Relaxed point defects in Ta (Im-3m)

Each is one defect in a periodic cell, named by the atoms that it adds and removes. Nearby atoms may have rearranged, and its site needn't be the most stable one. Unless it was free, the lattice is the bulk crystal's, which may come from another functional.

Lu in place of one Ta atom (LuTa53), relaxed in r2SCAN:
54
Lattice="0 0 -9.9145 0 9.9145 0 9.9145 0 0" pbc="T T T"
Ta 4.957 1.65 -8.265
Ta 1.65 4.957 -8.265
Ta 4.957 4.957 -8.286
Ta 8.265 4.957 -8.265
Ta 4.957 8.265 -8.265
Ta 1.712 1.712 -8.203
Ta 8.203 1.712 -8.203
Ta 1.712 8.203 -8.203
Ta 8.203 8.203 -8.203
Ta 0 0 -6.606
Ta 3.309 0 -6.606
Ta 6.606 0 -6.606
Ta 0 3.309 -6.606
Ta 3.314 3.314 -6.601
Ta 6.601 3.314 -6.601
Ta 0 6.606 -6.606
Ta 3.314 6.601 -6.601
Ta 6.601 6.601 -6.601
Ta 1.65 1.65 -4.957
Ta 4.957 1.629 -4.957
Ta 8.265 1.65 -4.957
Ta 1.629 4.957 -4.957
Ta 4.957 4.957 -4.957
Ta 8.286 4.957 -4.957
Ta 1.65 8.265 -4.957
Ta 4.957 8.286 -4.957
Ta 8.265 8.265 -4.957
Ta 0 0 -3.308
Ta 3.309 0 -3.309
Ta 6.606 0 -3.309
Ta 0 3.309 -3.309
Ta 3.314 3.314 -3.314
Ta 6.601 3.314 -3.314
Ta 0 6.606 -3.309
Ta 3.314 6.601 -3.314
Ta 6.601 6.601 -3.314
Ta 1.712 1.712 -1.712
Ta 8.203 1.712 -1.712
Ta 1.712 8.203 -1.712
Ta 8.203 8.203 -1.712
Ta 4.957 1.65 -1.65
Ta 1.65 4.957 -1.65
Ta 4.957 4.957 -1.629
Ta 8.265 4.957 -1.65
Ta 4.957 8.265 -1.65
Lu 0 0 0
Ta 3.308 0 0
Ta 6.606 0 0
Ta 0 3.308 0
Ta 3.309 3.309 0
Ta 6.606 3.309 0
Ta 0 6.606 0
Ta 3.309 6.606 0
Ta 6.606 6.606 0
